Relaxed surfaces of MgS3ZnGaCl (Pc)

Miller indices refer to the conventional cell with roughly a = 12.7 Å, b = 7.5 Å, c = 6.5 Å, beta = 90.1°. A slab's termination, or an adsorbate's site, needn't be the most stable one. Unless it was free, the lattice is the bulk crystal's, which may come from another functional.

A (100) slab (4 Cl, 4 Ga, 4 Mg, 12 S and 4 Zn atoms), relaxed in r2SCAN with the first 12 atoms held:
28
Lattice="6.4755 0 0 0 7.4967 0 0 0 23.3932" pbc="T T F"
S 2.091 0.963 10.37
S 5.396 2.841 10.373
S 2.158 4.656 10.373
S 5.329 6.533 10.37
Ga 1.055 2.826 11.33
Ga 4.293 4.671 11.33
Zn 4.28 0.95 11.356
Zn 1.042 6.546 11.356
S 4.283 0.938 13.539
S 1.054 2.808 13.491
S 4.292 4.689 13.491
S 1.045 6.559 13.539
S 1.083 2.78 7.152
S 4.32 4.716 7.152
S 4.245 0.91 7.265
S 1.007 6.587 7.265
Ga 2.081 0.967 8.025
Zn 5.4 2.844 7.967
Zn 2.162 4.653 7.967
Ga 5.319 6.529 8.025
Mg 6.418 0.894 14.853
Mg 3.237 2.773 14.871
Mg 0 4.724 14.871
Mg 3.18 6.603 14.853
Cl 2.095 0.965 16.226
Cl 5.404 2.839 16.185
Cl 2.166 4.658 16.185
Cl 5.332 6.532 16.226

A (010) slab (8 Cl, 8 Ga, 8 Mg, 24 S and 8 Zn atoms), relaxed in r2SCAN:
56
Lattice="6.4755 0 0 0.0044 12.299 0 0 0 27.5188" pbc="T T F"
S 4.333 1.102 6.773
S 4.412 7.265 6.99
Cl 1.748 10.963 7.1
S 2.133 4.301 7.245
Mg 6.326 12.279 7.524
Zn 4.151 3.103 7.565
Ga 2.563 6.485 7.719
Mg 3.16 12.21 8.749
Zn 5.416 6.899 8.979
S 1.154 7.572 9.035
S 1.083 1.328 9.137
Ga 1.065 3.508 9.096
S 5.394 4.366 9.122
Cl 5.238 10.832 9.145
S 4.25 1.267 10.825
S 4.376 7.59 10.944
Cl 2.086 10.89 10.864
Ga 4.309 3.431 10.971
S 2.177 4.412 10.961
Zn 2.192 6.887 10.977
Mg 6.439 12.242 11.052
Zn 1.063 3.415 12.803
S 5.353 4.396 12.807
Ga 5.35 6.77 12.77
Cl 5.298 10.838 12.812
Mg 3.154 12.246 12.783
S 1.013 1.232 12.876
S 1.029 7.525 12.882
S 4.251 1.232 14.643
S 4.267 7.525 14.637
Zn 4.301 3.415 14.715
S 2.115 4.396 14.711
Ga 2.112 6.77 14.748
Cl 2.06 10.838 14.707
Mg 6.392 12.246 14.736
Ga 1.072 3.431 16.548
Zn 5.429 6.887 16.541
Mg 3.201 12.242 16.466
S 5.415 4.412 16.558
S 1.138 7.59 16.575
S 1.012 1.267 16.694
Cl 5.324 10.89 16.654
S 4.321 1.328 18.382
Ga 4.303 3.508 18.423
S 2.156 4.366 18.396
Cl 2 10.832 18.374
Zn 2.179 6.899 18.54
S 4.392 7.572 18.484
Mg 6.397 12.21 18.77
Ga 5.801 6.485 19.799
Zn 0.913 3.103 19.954
Mg 3.088 12.279 19.995
S 5.371 4.301 20.274
Cl 4.986 10.963 20.419
S 1.174 7.265 20.528
S 1.095 1.102 20.746

A (201) slab (12 Cl, 12 Ga, 12 Mg, 36 S and 12 Zn atoms), relaxed in r2SCAN with the first 50 atoms held:
84
Lattice="7.4967 0 0 0 17.8636 0 0 0 30.5349" pbc="T T F"
S 2.782 11.86 11.618
S 6.587 11.986 11.644
S 2.808 3.071 11.734
S 6.559 3.11 11.762
Mg 0.897 4.79 11.934
Mg 4.721 4.764 11.982
Cl 2.838 6.48 12.229
Cl 6.536 6.549 12.213
S 6.533 15.686 12.413
Zn 0.95 17.125 12.406
Ga 4.671 17.098 12.396
S 2.841 15.639 12.462
Zn 4.657 11.608 12.919
Ga 0.967 11.713 12.915
S 4.714 9.512 13.848
S 0.91 9.638 13.873
S 4.689 0.723 13.963
S 0.938 0.762 13.991
Mg 2.776 2.416 14.211
Mg 6.599 2.441 14.163
Cl 0.961 4.201 14.442
Cl 4.659 4.131 14.458
S 0.963 13.337 14.642
Ga 2.826 14.749 14.625
Zn 6.546 14.777 14.635
S 4.656 13.29 14.691
Zn 2.84 9.26 15.149
Ga 6.53 9.364 15.144
S 2.782 7.164 16.077
S 6.587 7.29 16.103
S 2.808 16.238 16.192
S 6.559 16.278 16.22
Mg 0.897 0.093 16.392
Mg 4.721 0.068 16.44
Cl 2.838 1.783 16.687
Cl 6.536 1.853 16.671
S 2.841 10.942 16.92
S 6.533 10.989 16.871
Zn 0.95 12.429 16.864
Ga 4.671 12.401 16.854
Zn 4.657 6.912 17.378
Ga 0.967 7.016 17.374
S 4.714 4.816 18.306
S 0.91 4.942 18.332
S 0.938 13.929 18.449
S 4.689 13.89 18.421
Mg 6.599 15.609 18.621
Mg 2.776 15.583 18.67
Cl 4.659 17.299 18.917
Cl 0.961 17.368 18.9
S 2.792 16.638 7.061
S 6.553 16.901 7.272
Zn 4.68 15.939 8.018
Ga 0.926 16.078 7.998
S 4.708 14.083 9.375
S 0.918 14.224 9.393
S 0.949 0.067 10.15
S 4.627 0.046 10.217
Ga 2.76 1.229 10.648
Zn 6.562 1.287 10.579
Ga 6.539 14.048 10.641
Zn 2.832 13.954 10.665
Ga 2.826 9.948 19.048
S 0.964 8.559 19.145
Zn 6.545 9.964 19.06
S 4.656 8.517 19.201
Ga 6.51 5.329 19.508
Zn 2.861 5.303 19.564
S 2.803 11.477 20.579
S 6.561 11.531 20.582
Mg 0.896 13.226 20.867
Mg 4.72 13.183 20.921
Cl 6.526 14.958 21.133
Cl 2.845 14.879 21.151
S 6.534 6.246 21.476
Ga 4.607 7.62 21.509
S 2.836 6.177 21.581
Zn 1.013 7.636 21.683
Mg 2.766 10.68 22.925
Mg 6.601 10.699 22.862
S 4.694 9.042 23.119
S 0.922 9.109 23.281
Cl 0.961 12.51 23.314
Cl 4.663 12.384 23.38

A (101) slab (8 Cl, 8 Ga, 8 Mg, 24 S and 8 Zn atoms), relaxed in r2SCAN with the first 18 atoms held:
56
Lattice="7.4967 0 0 0 13.9016 0 0 0 25.8717" pbc="T T F"
Ga 6.53 8.476 11.316
Zn 2.84 8.378 11.354
Zn 0.95 11.93 11.963
Ga 4.671 11.901 11.962
Cl 4.659 3.299 12.344
Cl 0.961 3.359 12.307
S 6.533 10.569 12.431
S 2.841 10.54 12.492
Mg 6.599 1.604 12.607
Mg 2.776 1.595 12.661
S 2.782 6.69 12.905
S 6.587 6.818 12.889
S 4.689 13.813 12.969
S 0.938 13.86 12.983
Zn 4.657 6.869 14.218
Ga 0.967 6.966 14.181
Ga 2.826 10.391 14.826
Zn 6.546 10.42 14.827
S 2.789 9.767 7.106
S 6.554 10.113 7.228
Zn 4.681 9.438 8.231
Ga 0.924 9.562 8.177
Cl 2.818 4.7 9.316
Cl 6.563 4.838 9.347
S 0.967 12.054 9.598
Zn 6.58 13.371 9.566
S 4.637 12.058 9.662
Ga 2.772 13.355 9.656
S 2.813 1.57 9.871
S 6.558 1.604 9.936
Mg 0.883 3.334 9.855
Mg 4.746 3.338 9.88
S 4.71 8.093 10.106
S 0.913 8.243 10.091
Cl 2.843 1.826 15.214
Cl 6.531 1.88 15.174
S 0.966 9.071 15.353
S 4.655 9.06 15.425
Mg 0.901 0.132 15.504
Mg 4.716 0.112 15.565
S 0.893 5.34 15.835
S 2.803 12.328 15.798
S 6.561 12.378 15.79
S 4.708 5.21 15.88
Ga 6.502 6.131 16.795
Zn 2.846 6.12 16.851
Ga 4.603 8.969 17.869
Cl 0.965 0.304 18.042
Zn 1.005 9.054 17.966
Cl 4.66 0.204 18.141
Mg 6.594 12.296 18.211
S 6.532 7.681 18.319
Mg 2.765 12.305 18.271
S 2.824 7.65 18.432
S 4.688 10.833 18.964
S 0.921 10.937 19.084
